Relaxed surfaces of SnIr2BaO6 (C2/m)

Miller indices refer to the conventional cell with roughly a = 5.5 Å, b = 9.4 Å, c = 6.4 Å, beta = 106.7°. A slab's termination, or an adsorbate's site, needn't be the most stable one. Unless it was free, the lattice is the bulk crystal's, which may come from another functional.

A (001) slab (6 Ba, 12 Ir, 36 O and 6 Sn atoms), relaxed in r2SCAN:
60
Lattice="5.5691 0 0 0 9.3811 0 0 0 33.9313" pbc="T T F"
Ba 0.681 4.691 8.336
O 1.94 0 9.857
O 4.608 1.665 9.893
O 4.608 7.716 9.893
O 1.827 3.161 9.951
O 4.557 4.691 10.021
O 1.827 6.22 9.951
Sn 0.013 0 10.704
Ir 2.798 1.558 10.885
Ir 2.798 7.823 10.885
Ir 5.558 3.118 10.963
Ir 5.558 6.263 10.963
Sn 2.765 4.691 11.099
O 3.745 0 11.804
O 0.952 1.546 11.857
O 0.952 7.835 11.857
O 3.756 3.079 11.984
O 0.914 4.691 12.01
O 3.756 6.302 11.984
Ba 2.049 0 13.842
Ba 4.826 4.691 14.037
O 0.41 0 15.937
O 3.137 1.599 15.938
O 3.137 7.782 15.938
O 0.347 3.125 15.985
O 3.146 4.691 16.025
O 0.347 6.256 15.985
Sn 4.108 0 16.903
Ir 1.319 1.568 16.948
Ir 1.319 7.813 16.948
Ir 4.09 3.123 16.983
Sn 1.301 4.691 17.028
Ir 4.09 6.258 16.983
O 2.263 0 17.907
O 5.062 1.565 17.947
O 5.062 7.816 17.947
O 2.272 3.092 17.993
O 5 4.691 17.994
O 2.272 6.289 17.993
Ba 0.583 0 19.894
Ba 3.36 4.691 20.089
O 4.495 0 21.921
O 1.653 1.611 21.947
O 1.653 7.77 21.947
O 4.457 3.144 22.074
O 1.664 4.691 22.127
O 4.457 6.237 22.074
Sn 2.644 0 22.832
Ir 5.42 1.573 22.968
Ir 2.611 3.133 23.046
Ir 2.611 6.249 23.046
Ir 5.42 7.808 22.968
Sn 5.396 4.691 23.227
O 0.852 0 23.91
O 3.582 1.529 23.98
O 0.801 3.025 24.039
O 0.801 6.356 24.039
O 3.582 7.852 23.98
O 3.469 4.691 24.074
Ba 4.728 0 25.595

A (001) slab (3 Ba, 6 Ir, 18 O and 3 Sn atoms), relaxed in r2SCAN with the first 10 atoms held:
30
Lattice="5.4548 0 0 -2.6119 4.7888 0 0 0 31.9145" pbc="T T F"
Ba 1.046 1.761 13.944
O 0.197 0.332 15.981
O 2.96 1.888 15.961
O 0.24 3.502 15.961
Ir 2.018 0.328 16.966
Ir -0.678 1.929 16.966
Sn 2.091 3.523 16.966
O 3.835 0.369 17.971
O 1.143 1.925 17.951
O -1.512 3.544 17.971
Ba 1.779 2.996 7.934
O 0.936 1.576 9.831
O 3.691 3.152 9.806
O 1 4.749 9.806
Ir 2.763 1.581 10.807
Ir 0.065 3.183 10.807
Sn 2.836 4.777 10.858
O 1.856 0.009 11.82
O -0.881 1.634 11.82
O 1.875 3.159 11.802
Ba 0.304 0.512 20.085
O 2.165 0.605 22.014
O -0.506 2.19 22.014
O 2.234 3.764 22.023
Ir 3.992 0.608 22.976
Ir -1.378 3.795 22.976
Sn 1.315 2.215 23.186
O 0.311 0.525 23.926
O 3.243 2.214 23.948
O 0.391 3.907 23.948
